Relaxed crystal structures

KPd4Sn2 (I4/mcm), relaxed in r2SCAN:
{"group": "I4/mcm", "cell": {"a": 8.295, "c": 8.28}, "sites": [["K", "4a", 0, 0, 0.25], ["Pd", "16l", 0.1454, 0.6454, 0.1635], ["Sn", "8h", 0.3491, 0.8491, 0]]}

PdSn2 (I41/acd), relaxed in LDA:
{"group": "I4_1/acd", "origin": 2, "cell": {"a": 6.428, "c": 24.188}, "sites": [["Pd", "16d", 0, 0.25, 0.3168], ["Sn", "16e", 0.2478, 0, 0.25], ["Sn", "16f", 0.1587, 0.4087, 0.125]]}

Pd5Sn7 (C2), relaxed in r2SCAN:
{"group": "C2", "cell": {"a": 13.134, "b": 4.364, "c": 9.601, "beta": 111.33}, "sites": [["Pd", "2a", 0, 0, 0], ["Pd", "4c", 0.1167, 0.0242, 0.3194], ["Pd", "4c", 0.1289, 0.0114, 0.8057], ["Sn", "2b", 0, 0.8577, 0.5], ["Sn", "4c", 0.0066, 0.5096, 0.8246], ["Sn", "4c", 0.2295, 0.0132, 0.1189], ["Sn", "4c", 0.2463, 0.0279, 0.6198]]}

Pd3Sn2 (Ibam), relaxed in r2SCAN:
{"group": "Ibam", "cell": {"a": 6.612, "b": 10.728, "c": 5.286}, "sites": [["Pd", "4a", 0, 0, 0.25], ["Pd", "8j", 0.1444, 0.4027, 0], ["Sn", "8j", 0.2524, 0.1609, 0]]}

Pd4Sn3 (I4/mmm), relaxed in r2SCAN:
{"group": "I4/mmm", "cell": {"a": 3.485, "c": 20.645}, "sites": [["Pd", "4e", 0, 0, 0.2891], ["Pd", "4e", 0, 0, 0.4304], ["Sn", "2a", 0, 0, 0], ["Sn", "4e", 0, 0, 0.1537]]}

KPd2Sn (R-3m), relaxed in r2SCAN:
{"group": "R-3m", "cell": {"a": 4.574, "c": 17.715}, "sites": [["Sn", "3a", 0, 0, 0], ["K", "3b", 0, 0, 0.5], ["Pd", "6c", 0, 0, 0.3113]]}
